Relaxed structures: La2NiAl4Ge2

Biaxial strain was applied to La2NiAl4Ge2 in the (100) plane. Positive strain is tensile. Indices refer to the conventional cell of the ordered crystal (I4/mmm). The atoms and the rest of the lattice relaxed, so that the only stress is the imposed one.

La2NiAl4Ge2 (I4/mmm), relaxed in PBEsol (VASP):
{"group": "I4/mmm", "cell": {"a": 4.233, "c": 19.802}, "sites": [["Al", "8g", 0, 0.5, 0.0652], ["Ge", "4e", 0, 0, 0.3446], ["La", "4e", 0, 0, 0.1844], ["Ni", "2a", 0, 0, 0]]}

La2NiAl4Ge2 (I4/mmm), -1.2% biaxial strain in the (100) plane, relaxed in r2SCAN (VASP):
{"group": "Immm", "cell": {"a": 4.207, "b": 4.289, "c": 19.726}, "sites": [["Al", "4j", 0, 0.5, 0.0648], ["Al", "4j", 0, 0.5, 0.4351], ["Ge", "4i", 0, 0, 0.3462], ["La", "4i", 0, 0, 0.1844], ["Ni", "2a", 0, 0, 0]]}

La2NiAl4Ge2 (I4/mmm), -1.2% biaxial strain in the (100) plane, relaxed in PBEsol (VASP):
{"group": "Immm", "cell": {"a": 4.182, "b": 4.267, "c": 19.564}, "sites": [["Al", "4j", 0, 0.5, 0.0655], ["Al", "4j", 0, 0.5, 0.4344], ["Ge", "4i", 0, 0, 0.3445], ["La", "4i", 0, 0, 0.1847], ["Ni", "2a", 0, 0, 0]]}

La2NiAl4Ge2 (I4/mmm), +1.2% biaxial strain in the (100) plane, relaxed in r2SCAN (VASP):
{"group": "Immm", "cell": {"a": 4.229, "b": 4.309, "c": 20.206}, "sites": [["Al", "4j", 0, 0.5, 0.0641], ["Al", "4j", 0, 0.5, 0.4359], ["Ge", "4i", 0, 0, 0.3468], ["La", "4i", 0, 0, 0.1835], ["Ni", "2a", 0, 0, 0]]}

La2NiAl4Ge2 (I4/mmm), +1.2% biaxial strain in the (100) plane, relaxed in PBEsol (VASP):
{"group": "Immm", "cell": {"a": 4.199, "b": 4.283, "c": 20.039}, "sites": [["Al", "4j", 0, 0.5, 0.0648], ["Al", "4j", 0, 0.5, 0.435], ["Ge", "4i", 0, 0, 0.345], ["La", "4i", 0, 0, 0.1841], ["Ni", "2a", 0, 0, 0]]}

La2NiAl4Ge2 (I4/mmm), +2.4% biaxial strain in the (100) plane, relaxed in r2SCAN (VASP):
{"group": "Immm", "cell": {"a": 4.199, "b": 4.361, "c": 20.445}, "sites": [["Al", "4j", 0, 0.5, 0.0637], ["Al", "4j", 0, 0.5, 0.4363], ["Ge", "4i", 0, 0, 0.3475], ["La", "4i", 0, 0, 0.1831], ["Ni", "2a", 0, 0, 0]]}

La2NiAl4Ge2 (I4/mmm), +2.4% biaxial strain in the (100) plane, relaxed in PBEsol (VASP):
{"group": "Immm", "cell": {"a": 4.167, "b": 4.334, "c": 20.277}, "sites": [["Al", "4j", 0, 0.5, 0.0644], ["Al", "4j", 0, 0.5, 0.4353], ["Ge", "4i", 0, 0, 0.3455], ["La", "4i", 0, 0, 0.1838], ["Ni", "2a", 0, 0, 0]]}

La2NiAl4Ge2 (I4/mmm), +2.4% biaxial strain in the (100) plane, other dimensions held, relaxed in r2SCAN (VASP):
{"group": "Immm", "cell": {"a": 4.258, "b": 4.361, "c": 20.445}, "sites": [["Al", "4j", 0, 0.5, 0.0637], ["Al", "4j", 0, 0.5, 0.4363], ["Ge", "4i", 0, 0, 0.3471], ["La", "4i", 0, 0, 0.1825], ["Ni", "2a", 0, 0, 0]]}

La2NiAl4Ge2 (I4/mmm), +2.4% biaxial strain in the (100) plane, other dimensions held, relaxed in PBEsol (VASP):
{"group": "Immm", "cell": {"a": 4.233, "b": 4.334, "c": 20.277}, "sites": [["Al", "4j", 0, 0.5, 0.0645], ["Al", "4j", 0, 0.5, 0.4354], ["Ge", "4i", 0, 0, 0.3449], ["La", "4i", 0, 0, 0.183], ["Ni", "2a", 0, 0, 0]]}
